Relaxed structures: I41md NbP(001) on R3m InSe(0001)

6 cells of NbP(001) on 5 of InSe(0001), with [100] along [10-10]; the film is strained by +4.5% and +0.5% in the plane and −2.1% along its normal. The learned potential PET-MAD placed the film on the substrate, for up to three pairs of terminations. DFT then relaxed up to 6 Å on each side of the interface, with the rest of the substrate held and the rest of the film rigid, and the same atoms of each slab alone.

The strained slab of I41md NbP(001) alone (30 Nb and 30 P atoms), relaxed in r2SCAN+rVV10:
60
Lattice="0 6.9663 0 -10.055 -3.4832 0 0 0 25.6" pbc="T T F"
Nb -8.597 -2.285 6.731
Nb -8.594 1.198 6.731
Nb -5.244 1.198 6.731
Nb -1.891 1.198 6.731
Nb -5.242 4.681 6.731
Nb -1.894 4.681 6.731
P -6.92 -0.545 7.462
P -3.568 -0.543 7.463
P -6.919 2.94 7.462
P -3.568 2.939 7.463
P -0.217 2.94 7.463
P -0.217 6.422 7.463
Nb -8.595 -0.543 9.391
Nb -5.244 -0.543 9.392
Nb -1.892 -0.543 9.392
Nb -8.595 2.94 9.391
Nb -5.244 2.94 9.392
Nb -1.892 2.94 9.392
P -6.92 -2.284 10.316
P -6.92 1.199 10.316
P -3.568 1.199 10.316
P -0.216 1.199 10.316
P -3.568 4.682 10.316
P -0.216 4.682 10.316
Nb -6.92 -0.543 12.196
Nb -3.568 -0.543 12.196
Nb -6.92 2.94 12.196
Nb -3.568 2.94 12.196
Nb -0.216 2.94 12.196
Nb -0.216 6.423 12.196
P -8.595 -2.284 13.102
P -8.595 1.199 13.102
P -5.244 1.199 13.102
P -1.892 1.199 13.102
P -5.244 4.682 13.102
P -1.892 4.682 13.102
Nb -6.919 -2.291 14.986
Nb -6.919 1.192 14.986
Nb -3.567 1.192 14.986
Nb -0.215 1.192 14.986
Nb -3.567 4.675 14.986
Nb -0.215 4.675 14.986
P -8.593 -0.551 15.906
P -5.241 -0.551 15.906
P -1.89 -0.551 15.906
P -8.593 2.932 15.906
P -5.241 2.932 15.906
P -1.89 2.932 15.906
Nb -8.59 -2.293 17.826
Nb -8.59 1.19 17.826
Nb -5.238 1.19 17.826
Nb -1.887 1.19 17.826
Nb -5.238 4.673 17.826
Nb -1.887 4.673 17.826
P -6.917 -0.553 18.658
P -3.565 -0.553 18.658
P -6.917 2.93 18.658
P -3.565 2.93 18.658
P -0.214 2.93 18.658
P -0.214 6.413 18.658
